Relaxed point defects in RbTe2Ac6P5 (R-3m)

Each is one defect in a periodic cell, named by the atoms that it adds and removes. Nearby atoms may have rearranged, and its site needn't be the most stable one. Unless it was free, the lattice is the bulk crystal's, which may come from another functional.

Rb in place of one Te atom (Ac42P35Rb8Te13, charge +3), relaxed in r2SCAN:
98
Lattice="9.081 7.8644 0 11.3512 -3.9322 0 2.2702 6.5536 -27.0215" pbc="T T T"
Rb 15.865 9.761 -25.289
Te 4.672 5.08 -24.479
Te 8.938 5.067 -24.474
Te 13.659 5.358 -24.468
Te 11.537 9.126 -24.489
Te 20.278 9.134 -24.481
Te 6.765 9.313 -24.476
Ac 11.34 3.887 -22.481
Ac 15.876 3.949 -22.487
Ac 9.09 7.858 -22.543
Ac 11.386 11.79 -22.489
Ac 13.489 7.765 -22.226
Ac 18.302 7.767 -22.229
Ac 6.812 4.13 -22.137
P 9.068 2.606 -20.713
P 13.625 2.609 -20.736
P 11.3 6.538 -20.706
P 15.892 6.549 -20.717
P 6.831 6.627 -20.672
P 9.112 10.436 -20.707
P 13.62 10.471 -20.716
Ac 11.379 1.32 -18.814
Ac 13.628 5.216 -18.811
Ac 18.172 5.242 -18.789
Ac 4.513 5.262 -18.794
Ac 9.103 5.255 -18.779
Ac 11.35 9.176 -18.8
Ac 15.896 9.169 -18.818
P 2.269 3.932 -17.116
P 6.808 3.934 -17.125
P 11.357 3.924 -17.116
P 15.885 3.934 -17.11
P 9.084 7.867 -17.102
P 13.618 7.855 -17.119
P 18.169 7.87 -17.116
Ac 4.548 2.625 -15.247
Ac 9.086 2.622 -15.245
Ac 13.626 2.625 -15.228
Ac 6.815 6.551 -15.244
Ac 11.366 6.557 -15.241
Ac 15.897 6.558 -15.245
Ac 20.434 6.562 -15.238
P 11.35 1.314 -13.523
P 4.541 5.244 -13.524
P 9.081 5.246 -13.527
P 13.624 5.245 -13.523
P 18.161 5.241 -13.525
P 11.353 9.175 -13.528
P 15.89 9.177 -13.527
Ac 2.276 3.932 -11.691
Ac 6.817 3.933 -11.689
Ac 11.354 3.937 -11.689
Ac 15.897 3.939 -11.686
Ac 9.087 7.87 -11.685
Ac 13.627 7.87 -11.687
Ac 18.165 7.869 -11.69
P 4.539 2.625 -9.939
P 9.082 2.623 -9.938
P 13.618 2.621 -9.944
P 6.81 6.556 -9.94
P 11.351 6.555 -9.939
P 15.891 6.558 -9.94
P 20.432 6.559 -9.936
Ac 6.812 1.314 -8.13
Ac 11.354 1.319 -8.131
Ac 4.542 5.249 -8.139
Ac 9.081 5.247 -8.133
Ac 13.621 5.248 -8.136
Ac 18.164 5.252 -8.136
Ac 11.359 9.175 -8.135
P 13.642 0.016 -6.35
P 9.087 7.868 -6.359
P 9.074 0.004 -6.345
P 6.805 3.932 -6.35
P 11.353 3.927 -6.338
P 15.863 3.948 -6.347
P 13.622 7.861 -6.335
Ac 11.396 -1.284 -4.597
Ac 9.075 2.618 -4.557
Ac 11.351 6.531 -4.566
Ac 6.768 6.584 -4.613
Ac 4.55 2.624 -4.545
Ac 13.616 2.626 -4.535
Ac 15.883 6.563 -4.539
Te 2.276 1.245 -2.596
Te 8.964 5.313 -2.639
Te 18.263 5.3 -2.641
Te 6.818 1.312 -2.542
Te 11.349 1.314 -2.517
Te 15.883 1.314 -2.522
Te 13.622 5.216 -2.456
Rb 16.26 4.047 -0.304
Rb 10.976 4.066 -0.318
Rb 13.61 -0.217 -0.205
Rb 0.028 0 -0.01
Rb 9.041 -0.038 -0.043
Rb 4.547 0.053 -0.045
Rb 6.82 3.899 -0.047

Rb in place of one Ac atom (Ac41P35Rb8Te14, charge -2), relaxed in r2SCAN:
98
Lattice="9.081 7.8644 0 11.3512 -3.9322 0 2.2702 6.5536 -27.0215" pbc="T T T"
Te 9.084 5.234 -24.514
Te 13.616 5.237 -24.511
Te 4.538 5.251 -24.51
Te 6.804 9.176 -24.514
Te 11.357 9.183 -24.515
Te 15.89 9.175 -24.521
Te 20.438 9.171 -24.513
Ac 6.807 3.928 -22.492
Ac 11.349 3.926 -22.488
Ac 15.891 3.938 -22.487
Ac 9.082 7.863 -22.507
Ac 13.627 7.86 -22.495
Ac 18.164 7.868 -22.492
Ac 11.357 11.796 -22.488
P 9.072 2.604 -20.727
P 13.619 2.622 -20.703
P 11.352 6.541 -20.746
P 6.798 6.554 -20.744
P 15.882 6.569 -20.721
P 9.087 10.494 -20.747
P 13.636 10.481 -20.727
Ac 13.626 5.216 -18.856
Ac 4.514 5.256 -18.856
Ac 9.06 5.253 -18.903
Ac 18.186 5.256 -18.904
Ac 11.354 9.149 -18.9
Ac 15.893 9.177 -18.893
Ac 11.377 1.326 -18.848
P 11.217 4.013 -17.215
P 16.029 4.001 -17.215
P 11.347 11.638 -17.213
P 6.778 3.929 -17.106
P 13.644 7.839 -17.102
P 9.08 7.865 -17.093
P 18.171 7.891 -17.105
Ac 9.112 2.621 -15.309
Rb 13.62 2.621 -15.309
Ac 4.521 2.653 -15.308
Ac 11.365 6.519 -15.318
Ac 15.872 6.525 -15.306
Ac 6.779 6.557 -15.315
Ac 20.451 6.577 -15.318
P 9.112 5.248 -13.507
P 18.154 5.217 -13.507
P 11.327 9.199 -13.506
P 15.894 9.173 -13.519
P 11.213 1.238 -13.398
P 4.674 5.162 -13.398
P 13.624 5.398 -13.397
Ac 13.615 0.03 -11.769
Ac 11.375 3.914 -11.77
Ac 15.864 3.914 -11.779
Ac 6.831 3.921 -11.725
Ac 18.135 7.848 -11.721
Ac 9.074 7.861 -11.731
Ac 13.616 7.89 -11.726
P 4.539 2.63 -9.875
P 9.091 2.619 -9.876
P 13.623 2.623 -9.914
P 15.886 6.544 -9.87
P 20.443 6.538 -9.897
P 6.818 6.568 -9.887
P 11.336 6.556 -9.894
Ac 11.348 1.305 -8.151
Ac 9.082 5.241 -8.152
Ac 18.157 5.241 -8.151
Ac 6.807 1.308 -8.135
Ac 4.539 5.243 -8.15
Ac 13.612 5.245 -8.148
Ac 11.345 9.177 -8.146
P 9.089 0 -6.308
P 13.621 0.005 -6.314
P 6.811 3.937 -6.309
P 11.356 3.93 -6.311
P 15.889 3.931 -6.316
P 9.082 7.864 -6.299
P 13.62 7.861 -6.31
Ac 11.349 -1.312 -4.539
Ac 4.54 2.621 -4.54
Ac 9.075 2.619 -4.542
Ac 13.622 2.622 -4.536
Ac 6.808 6.553 -4.539
Ac 11.349 6.555 -4.539
Ac 15.889 6.555 -4.54
Te 2.27 1.311 -2.529
Te 6.81 1.309 -2.524
Te 11.348 1.313 -2.531
Te 15.892 1.303 -2.528
Te 9.082 5.237 -2.533
Te 13.621 5.242 -2.529
Te 18.163 5.242 -2.533
Rb 0 0 -0.001
Rb 4.54 0.001 0.001
Rb 9.084 -0.001 -0.001
Rb 13.617 0 -0.002
Rb 6.808 3.93 0.001
Rb 11.351 3.938 0.001
Rb 15.894 3.926 -0.001

Ac in place of one P atom (Ac43P34Rb7Te14, charge +2), loosely relaxed in r2SCAN:
98
Lattice="9.081 7.8644 0 11.3512 -3.9322 0 2.2702 6.5536 -27.0215" pbc="T T T"
Te 4.541 5.243 -24.496
Te 9.066 5.238 -24.504
Te 13.616 5.244 -24.496
Te 6.814 9.184 -24.5
Te 11.356 9.168 -24.498
Te 15.887 9.174 -24.505
Te 20.429 9.168 -24.496
Ac 6.81 3.919 -22.519
Ac 11.345 3.936 -22.536
Ac 15.896 3.941 -22.538
Ac 9.084 7.865 -22.546
Ac 13.636 7.869 -22.518
Ac 18.152 7.875 -22.521
Ac 11.357 11.795 -22.537
P 9.066 2.622 -20.684
P 13.611 2.61 -20.705
P 6.801 6.551 -20.685
P 11.336 6.551 -20.712
P 15.908 6.55 -20.694
P 9.062 10.485 -20.692
P 13.603 10.474 -20.69
Ac 11.349 1.328 -18.979
Ac 4.543 5.226 -18.977
Ac 9.09 5.28 -18.959
Ac 13.65 5.269 -18.99
Ac 18.19 5.234 -18.943
Ac 11.331 9.163 -18.939
Ac 15.883 9.177 -18.863
P 15.884 3.829 -17.156
P 11.45 4.01 -17.185
P 2.174 3.968 -17.145
P 9.064 7.856 -17.112
P 13.634 7.865 -17.093
P 6.813 3.843 -16.989
P 18.063 7.904 -16.964
Ac 4.255 2.766 -15.485
Ac 9.424 2.831 -15.517
Ac 15.873 6.215 -15.477
Ac 13.63 2.625 -15.315
Ac 6.844 6.495 -15.293
Ac 20.342 6.546 -15.31
Ac 11.407 6.64 -15.319
Ac 6.865 1.318 -13.541
P 11.333 1.298 -13.521
P 9.097 5.221 -13.516
P 18.18 5.209 -13.497
P 4.519 5.274 -13.533
P 13.603 5.256 -13.515
P 11.355 9.186 -13.509
Ac 11.297 3.847 -11.713
Ac 2.356 3.938 -11.718
Ac 15.857 3.986 -11.736
Ac 9.072 7.854 -11.715
Ac 6.822 4.268 -11.551
Ac 13.295 7.669 -11.531
Ac 18.453 7.706 -11.532
P 4.632 2.586 -10.054
P 15.891 6.637 -10.038
P 9.066 2.616 -9.946
P 13.636 2.626 -9.917
P 11.263 6.48 -9.854
P 20.533 6.51 -9.882
P 6.816 6.655 -9.875
Ac 6.82 1.307 -8.168
Ac 11.372 1.319 -8.091
Ac 4.513 5.25 -8.086
Ac 13.615 5.206 -8.075
Ac 18.162 5.256 -8.052
Ac 11.358 9.157 -8.054
Ac 9.054 5.216 -8.047
P 9.098 0.009 -6.341
P 13.641 0 -6.337
P 6.799 3.934 -6.336
P 11.366 3.933 -6.323
P 15.903 3.934 -6.346
P 9.093 7.87 -6.326
P 13.637 7.862 -6.346
Ac 11.347 -1.309 -4.494
Ac 4.552 2.61 -4.509
Ac 9.069 2.614 -4.514
Ac 13.62 2.622 -4.485
Ac 6.807 6.543 -4.493
Ac 11.361 6.547 -4.494
Ac 15.893 6.564 -4.51
Te 2.275 1.317 -2.536
Te 6.818 1.31 -2.526
Te 11.348 1.315 -2.532
Te 15.891 1.298 -2.531
Te 9.087 5.241 -2.538
Te 13.638 5.246 -2.523
Te 18.163 5.239 -2.536
Rb 4.542 0.004 -0.005
Rb 9.083 -0.008 -0.006
Rb 13.617 0.001 -0.008
Rb 6.815 3.931 -0.006
Rb 11.353 3.939 -0.007
Rb 15.892 3.927 -0.007
Rb 9.081 7.863 -0.006

Ac in place of one P atom (Ac43P34Rb7Te14, charge +4), loosely relaxed in r2SCAN:
98
Lattice="9.081 7.8644 0 11.3512 -3.9322 0 2.2702 6.5536 -27.0215" pbc="T T T"
Te 11.442 8.139 -24.836
Te 8.767 5.314 -24.521
Te 7.094 9.408 -24.513
Te 15.843 9.216 -24.389
Te 13.716 5.014 -24.278
Te 20.666 9.324 -24.275
Te 4.292 5.308 -24.213
Ac 11.266 10.799 -23.467
Ac 11.047 4.263 -22.593
Ac 16.269 4.23 -22.541
Ac 6.699 3.953 -22.354
Ac 9.047 7.832 -22.354
Ac 13.709 7.762 -22.378
Ac 18.234 8.046 -22.406
Ac 2.292 5.353 -21.441
P 13.328 10.734 -20.872
P 9.354 10.783 -20.9
P 9.135 2.719 -20.672
P 11.335 6.645 -20.665
P 15.986 6.636 -20.656
P 6.796 6.613 -20.641
Ac 11.355 9.31 -18.867
Ac 9.14 5.316 -18.769
Ac 13.632 5.325 -18.782
Ac 18.16 5.294 -18.761
Ac 15.896 9.223 -18.78
Ac 11.15 1.366 -18.616
Ac 4.741 5.283 -18.607
P 2.261 4.072 -17.202
P 13.631 7.934 -17.161
P 6.855 3.967 -17.077
P 11.363 4.002 -17.078
P 15.921 4.011 -17.106
P 18.105 7.921 -17.074
P 9.089 7.957 -17.133
Ac 4.545 2.651 -15.204
Ac 9.085 2.678 -15.156
Ac 13.632 2.675 -15.214
Ac 6.852 6.632 -15.169
Ac 11.359 6.624 -15.224
Ac 15.873 6.6 -15.189
Ac 20.448 6.583 -15.207
P 11.356 1.345 -13.532
P 6.797 1.357 -13.523
P 4.547 5.275 -13.549
P 9.094 5.294 -13.521
P 13.613 5.289 -13.531
P 18.168 5.304 -13.528
P 11.353 9.23 -13.533
Ac 13.627 0.035 -11.654
Ac 15.896 3.959 -11.663
Ac 13.621 7.889 -11.652
Ac 9.088 0.027 -11.647
Ac 6.809 3.967 -11.649
Ac 11.361 3.963 -11.648
Ac 9.086 7.895 -11.649
P 4.535 2.64 -9.945
P 9.074 2.642 -9.949
P 13.623 2.647 -9.946
P 6.805 6.577 -9.942
P 11.347 6.58 -9.942
P 15.884 6.568 -9.947
P 20.428 6.573 -9.94
Ac 6.808 1.309 -8.11
Ac 11.349 1.327 -8.108
Ac 4.531 5.247 -8.11
Ac 9.091 5.245 -8.108
Ac 18.158 5.249 -8.103
Ac 13.616 5.251 -8.099
Ac 11.351 9.192 -8.098
P 9.072 0.003 -6.353
P 6.802 3.909 -6.371
P 15.874 3.918 -6.358
P 9.079 7.853 -6.362
P 13.61 7.863 -6.352
P 13.608 0.013 -6.348
P 11.346 3.935 -6.335
Ac 11.335 -1.329 -4.568
Ac 6.806 6.475 -4.587
Ac 15.877 6.531 -4.568
Ac 4.519 2.62 -4.55
Ac 9.076 2.609 -4.545
Ac 13.614 2.623 -4.514
Ac 11.355 6.56 -4.532
Te 18.143 5.103 -2.67
Te 2.241 1.338 -2.565
Te 6.784 1.277 -2.599
Te 11.324 1.27 -2.568
Te 9.104 5.228 -2.556
Te 15.872 1.286 -2.548
Te 13.632 5.253 -2.535
Rb 8.984 -0.37 -0.414
Rb 6.852 3.873 -0.248
Rb 9.089 7.884 -0.153
Rb 4.447 0.079 -0.117
Rb 11.41 3.852 -0.148
Rb 15.883 3.875 -0.066
Rb 13.568 0.025 -0.04

Ac in place of one P atom (Ac43P34Rb7Te14, charge +6), loosely relaxed in r2SCAN:
98
Lattice="9.081 7.8644 0 11.3512 -3.9322 0 2.2702 6.5536 -27.0215" pbc="T T T"
Rb 13.622 2.623 -26.976
Rb 6.817 6.546 -26.986
Rb 11.354 6.563 -26.988
Rb 15.893 6.56 -26.986
Rb 9.069 10.482 -26.984
Rb 13.623 10.479 -26.981
Rb 18.158 10.483 -26.985
Te 4.536 5.244 -24.489
Te 9.085 5.243 -24.488
Te 13.616 5.241 -24.49
Te 6.804 9.174 -24.488
Te 11.346 9.178 -24.487
Te 15.892 9.178 -24.494
Te 20.436 9.175 -24.492
Ac 6.807 3.932 -22.553
Ac 13.618 7.864 -22.555
Ac 18.159 7.864 -22.554
Ac 11.35 3.928 -22.549
Ac 15.884 3.93 -22.549
Ac 9.074 7.865 -22.55
Ac 11.348 11.797 -22.547
P 9.082 2.616 -20.67
P 13.622 2.62 -20.674
P 6.809 6.557 -20.667
P 11.351 6.552 -20.669
P 15.889 6.557 -20.673
P 9.088 10.487 -20.664
P 13.626 10.487 -20.67
Ac 11.348 1.314 -18.989
Ac 4.534 5.243 -18.989
Ac 9.066 5.234 -19.012
Ac 13.617 5.237 -18.991
Ac 18.153 5.253 -19.01
Ac 11.358 9.171 -19.01
Ac 15.888 9.174 -19.007
P 6.799 3.942 -17.059
P 11.331 3.886 -17.055
P 15.864 3.978 -17.057
P 13.623 7.846 -17.06
P 9.081 7.863 -17.096
P 18.177 7.871 -17.058
P 2.33 3.938 -17.047
Ac 11.304 6.501 -15.507
Ac 6.78 6.618 -15.497
Ac 9.145 10.476 -15.51
Ac 8.995 2.637 -15.422
Ac 13.619 2.622 -15.439
Ac 15.943 6.618 -15.421
Ac 13.654 10.399 -15.423
P 8.826 5.35 -13.612
P 18.396 5.417 -13.612
P 11.412 8.88 -13.596
P 6.819 1.313 -13.473
P 11.579 1.457 -13.198
P 13.645 4.983 -13.172
P 4.318 5.373 -13.199
Ac 2.272 3.237 -11.9
Ac 10.745 4.269 -11.884
Ac 16.504 4.304 -11.879
Ac 9.164 0.155 -11.689
Ac 6.645 3.933 -11.68
Ac 13.705 7.726 -11.681
Ac 9.086 7.858 -11.71
Ac 13.643 2.616 -11.484
P 4.495 2.608 -9.905
P 9.083 2.664 -9.891
P 11.355 6.524 -9.91
P 15.926 6.53 -9.88
P 6.78 6.559 -9.907
P 20.446 6.571 -9.928
Ac 6.812 1.31 -8.065
Ac 18.163 5.206 -8.024
Ac 9.118 5.264 -8.028
Ac 11.316 9.197 -8.035
Ac 11.174 1.218 -7.936
Ac 4.709 5.137 -7.929
Ac 13.633 5.441 -7.933
P 13.615 0.036 -6.392
P 11.38 3.909 -6.388
P 15.855 3.909 -6.391
P 9.062 0.002 -6.309
P 6.815 3.912 -6.304
P 9.081 7.863 -6.299
P 13.626 7.878 -6.31
Ac 13.621 2.622 -4.489
Ac 11.365 -1.32 -4.426
Ac 4.534 2.632 -4.41
Ac 9.099 2.621 -4.411
Ac 11.337 6.548 -4.421
Ac 15.886 6.54 -4.411
Ac 6.816 6.568 -4.421
Te 2.273 1.302 -2.499
Te 6.811 1.31 -2.516
Te 11.364 1.31 -2.516
Te 15.881 1.317 -2.519
Te 9.069 5.239 -2.499
Te 13.623 5.233 -2.519
Te 18.165 5.253 -2.502

Ac in place of one P atom (Ac43P34Rb7Te14, charge +3, atomic moments summing to 0.3 μB), loosely relaxed in r2SCAN:
98
Lattice="9.081 7.8644 0 11.3512 -3.9322 0 2.2702 6.5536 -27.0215" pbc="T T T"
Te 4.54 5.24 -24.501
Te 13.643 5.238 -24.498
Te 9.101 5.255 -24.495
Te 6.834 9.172 -24.498
Te 11.357 9.172 -24.489
Te 15.907 9.182 -24.491
Te 20.451 9.194 -24.497
Ac 6.828 3.957 -22.553
Ac 13.631 7.864 -22.554
Ac 18.196 7.859 -22.554
Ac 11.377 3.947 -22.538
Ac 15.924 3.92 -22.542
Ac 9.095 7.871 -22.528
Ac 11.359 11.798 -22.54
P 9.083 2.649 -20.705
P 13.635 2.621 -20.685
P 6.821 6.546 -20.655
P 15.936 6.54 -20.696
P 11.371 6.562 -20.665
P 9.088 10.486 -20.665
P 13.611 10.469 -20.694
Ac 15.918 9.179 -19.104
Ac 11.343 1.358 -18.973
Ac 4.539 5.192 -18.968
Ac 13.689 5.254 -18.977
Ac 9.135 5.29 -18.941
Ac 6.854 9.138 -18.929
Ac 11.324 9.178 -18.918
P 15.937 3.746 -17.151
P 2.099 3.98 -17.158
P 11.507 4.036 -17.177
P 9.091 7.853 -17.068
P 13.759 7.939 -17.002
P 18.042 7.928 -16.958
P 6.815 3.81 -16.94
Ac 15.9 9.181 -15.425
Ac 13.614 2.612 -15.266
Ac 3.987 2.908 -15.302
Ac 9.613 2.949 -15.342
Ac 15.875 5.904 -15.307
Ac 6.882 6.432 -15.253
Ac 20.272 6.544 -15.251
Ac 11.425 6.691 -15.242
P 11.395 1.312 -13.481
P 13.592 5.202 -13.481
P 18.133 5.201 -13.464
P 4.534 5.25 -13.473
P 9.162 5.287 -13.464
P 11.275 9.225 -13.459
Ac 13.598 0.017 -11.597
Ac 11.352 3.911 -11.61
Ac 15.854 3.919 -11.601
Ac 6.824 4.018 -11.596
Ac 13.529 7.824 -11.63
Ac 18.238 7.82 -11.598
Ac 9.072 7.857 -11.641
P 4.562 2.613 -9.954
P 9.05 2.599 -9.952
P 13.618 2.623 -9.863
P 6.805 6.526 -9.918
P 11.368 6.575 -9.907
P 15.886 6.586 -9.945
P 20.398 6.561 -9.906
Ac 6.795 1.31 -8.089
Ac 13.612 5.239 -8.054
Ac 11.34 1.313 -8.04
Ac 4.522 5.229 -8.045
Ac 9.077 5.234 -8.046
Ac 18.146 5.237 -8.042
Ac 11.342 9.173 -8.044
P 9.069 -0.003 -6.324
P 13.61 -0.004 -6.326
P 6.808 3.932 -6.317
P 11.34 3.932 -6.322
P 15.886 3.932 -6.323
P 9.07 7.855 -6.335
P 13.615 7.866 -6.318
Ac 11.338 -1.32 -4.489
Ac 4.53 2.612 -4.49
Ac 9.062 2.616 -4.487
Ac 13.614 2.616 -4.479
Ac 6.8 6.549 -4.487
Ac 11.344 6.558 -4.484
Ac 15.882 6.554 -4.488
Te 2.259 1.311 -2.515
Te 6.802 1.306 -2.514
Te 11.339 1.304 -2.524
Te 15.883 1.306 -2.525
Te 9.076 5.241 -2.522
Te 13.611 5.241 -2.525
Te 18.151 5.239 -2.521
Rb 4.539 -0.001 -0.007
Rb 9.089 -0.004 -0.01
Rb 13.629 -0.001 -0.009
Rb 6.813 3.937 -0.008
Rb 11.348 3.927 -0.008
Rb 15.891 3.932 -0.003
Rb 9.084 7.863 -0.013

Ac in place of one P atom (Ac43P34Rb7Te14, charge +5, atomic moments summing to 0.3 μB), loosely relaxed in r2SCAN:
98
Lattice="9.081 7.8644 0 11.3512 -3.9322 0 2.2702 6.5536 -27.0215" pbc="T T T"
Te 11.439 8.135 -24.811
Te 8.718 5.328 -24.531
Te 7.129 9.423 -24.529
Te 15.837 9.213 -24.379
Te 20.683 9.325 -24.251
Te 13.712 4.999 -24.229
Te 4.282 5.307 -24.193
Ac 11.295 10.787 -23.454
Ac 16.321 4.225 -22.596
Ac 10.996 4.268 -22.636
Ac 6.683 3.944 -22.353
Ac 13.722 7.742 -22.372
Ac 18.24 8.058 -22.422
Ac 9.053 7.842 -22.34
Ac 2.268 5.366 -21.418
P 9.373 10.799 -20.906
P 13.29 10.757 -20.877
P 9.145 2.724 -20.667
P 11.343 6.618 -20.666
P 15.986 6.606 -20.667
P 6.781 6.609 -20.642
Ac 11.339 9.311 -18.851
Ac 15.899 9.211 -18.768
Ac 9.147 5.321 -18.746
Ac 18.143 5.277 -18.737
Ac 13.632 5.366 -18.745
Ac 11.13 1.353 -18.588
Ac 4.768 5.262 -18.577
P 2.263 4.08 -17.233
P 13.628 7.935 -17.165
P 6.863 3.947 -17.074
P 11.371 3.991 -17.104
P 15.905 4 -17.121
P 18.094 7.92 -17.074
P 9.086 7.96 -17.129
Ac 4.548 2.653 -15.173
Ac 13.631 2.675 -15.203
Ac 6.845 6.621 -15.152
Ac 11.358 6.613 -15.198
Ac 15.873 6.594 -15.163
Ac 20.443 6.585 -15.177
Ac 9.087 2.68 -15.12
P 4.546 5.278 -13.555
P 11.358 1.346 -13.541
P 6.796 1.353 -13.533
P 9.092 5.3 -13.527
P 13.614 5.289 -13.537
P 18.167 5.295 -13.536
P 11.352 9.222 -13.548
Ac 13.628 0.031 -11.651
Ac 9.089 0.026 -11.64
Ac 6.811 3.961 -11.638
Ac 11.363 3.963 -11.645
Ac 15.892 3.958 -11.645
Ac 9.092 7.897 -11.63
Ac 13.622 7.889 -11.637
P 4.534 2.643 -9.958
P 9.08 2.643 -9.959
P 13.617 2.642 -9.959
P 6.806 6.575 -9.961
P 11.349 6.574 -9.955
P 15.888 6.57 -9.958
P 20.429 6.579 -9.953
Ac 6.809 1.313 -8.116
Ac 11.353 1.325 -8.106
Ac 18.164 5.245 -8.11
Ac 4.535 5.25 -8.115
Ac 9.088 5.251 -8.112
Ac 13.621 5.25 -8.106
Ac 11.351 9.186 -8.109
P 9.071 0.001 -6.368
P 13.609 0.007 -6.361
P 6.803 3.911 -6.378
P 11.345 3.941 -6.351
P 15.879 3.92 -6.366
P 9.08 7.856 -6.365
P 13.611 7.865 -6.362
Ac 11.33 -1.325 -4.572
Ac 4.513 2.625 -4.558
Ac 9.086 2.61 -4.557
Ac 6.807 6.473 -4.588
Ac 15.882 6.53 -4.576
Ac 13.615 2.623 -4.532
Ac 11.359 6.562 -4.539
Te 18.143 5.088 -2.669
Te 2.231 1.341 -2.567
Te 6.779 1.288 -2.618
Te 11.336 1.276 -2.572
Te 9.114 5.236 -2.556
Te 15.867 1.29 -2.542
Te 13.633 5.253 -2.539
Rb 8.985 -0.338 -0.444
Rb 6.87 3.887 -0.255
Rb 4.448 0.091 -0.152
Rb 11.404 3.861 -0.142
Rb 15.879 3.886 -0.061
Rb 9.082 7.884 -0.135
Rb 13.566 0.018 -0.035

Ac in place of one Te atom (Ac43P35Rb7Te13, charge +5), loosely relaxed in r2SCAN:
98
Lattice="9.081 7.8644 0 11.3512 -3.9322 0 2.2702 6.5536 -27.0215" pbc="T T T"
Ac 15.907 11.124 -26.083
Te 8.952 4.998 -24.62
Te 13.757 12.848 -24.63
Te 13.618 5.264 -24.478
Te 11.413 9.054 -24.434
Te 20.381 9.084 -24.418
Te 6.753 9.274 -24.425
Ac 11.387 3.847 -22.416
Ac 15.861 3.973 -22.421
Ac 9.058 7.865 -22.444
Ac 11.364 11.726 -22.415
Ac 13.498 7.742 -22.265
Ac 18.27 7.78 -22.246
Ac 6.808 4.028 -22.081
P 9.069 2.602 -20.701
P 13.63 2.567 -20.739
P 11.296 6.515 -20.712
P 15.889 6.529 -20.709
P 6.806 6.565 -20.684
P 9.095 10.426 -20.696
P 13.623 10.444 -20.708
Ac 11.38 1.3 -18.772
Ac 4.508 5.24 -18.76
Ac 13.625 5.202 -18.788
Ac 11.343 9.147 -18.765
Ac 15.888 9.144 -18.764
Ac 9.104 5.229 -18.746
Ac 18.16 5.23 -18.749
P 2.267 3.911 -17.108
P 6.801 3.92 -17.116
P 11.36 3.912 -17.108
P 15.882 3.916 -17.104
P 9.077 7.846 -17.103
P 13.608 7.831 -17.114
P 18.17 7.851 -17.114
Ac 4.547 2.604 -15.235
Ac 9.085 2.612 -15.236
Ac 13.623 2.61 -15.212
Ac 6.815 6.543 -15.226
Ac 11.357 6.545 -15.218
Ac 15.897 6.544 -15.23
Ac 20.436 6.542 -15.225
P 11.345 1.299 -13.516
P 4.542 5.227 -13.519
P 9.077 5.229 -13.516
P 13.624 5.234 -13.519
P 18.159 5.237 -13.513
P 11.353 9.168 -13.515
P 15.894 9.168 -13.517
Ac 2.276 3.932 -11.684
Ac 6.815 3.929 -11.685
Ac 11.356 3.931 -11.682
Ac 15.894 3.924 -11.682
Ac 9.086 7.857 -11.691
Ac 13.629 7.858 -11.683
Ac 18.165 7.862 -11.679
P 4.54 2.617 -9.921
P 9.084 2.622 -9.916
P 13.615 2.621 -9.925
P 15.894 6.546 -9.926
P 20.438 6.549 -9.908
P 6.815 6.562 -9.912
P 11.351 6.559 -9.927
Ac 6.811 1.307 -8.136
Ac 11.356 1.32 -8.145
Ac 4.541 5.247 -8.149
Ac 9.089 5.246 -8.138
Ac 13.615 5.253 -8.13
Ac 18.161 5.259 -8.138
Ac 11.367 9.172 -8.138
P 6.811 3.936 -6.358
P 9.063 0.011 -6.332
P 13.655 0.055 -6.333
P 11.382 3.94 -6.285
P 15.841 3.974 -6.305
P 13.618 7.846 -6.287
P 9.108 7.858 -6.346
Ac 11.409 -1.28 -4.65
Ac 6.756 6.582 -4.655
Ac 4.57 2.624 -4.575
Ac 9.077 2.643 -4.592
Ac 13.624 2.604 -4.555
Ac 11.309 6.567 -4.586
Ac 15.923 6.602 -4.574
Te 18.273 5.329 -2.703
Te 2.279 1.297 -2.611
Te 11.366 1.292 -2.57
Te 8.943 5.352 -2.645
Te 6.869 1.336 -2.548
Te 15.858 1.289 -2.538
Te 13.633 5.219 -2.044
Rb 10.47 3.678 -0.353
Rb 16.807 3.689 -0.357
Rb 13.554 -0.14 -0.163
Rb 9.068 -0.107 -0.083
Rb 0.137 0.034 -0.069
Rb 4.56 0.469 -0.122
Rb 6.735 3.88 -0.005
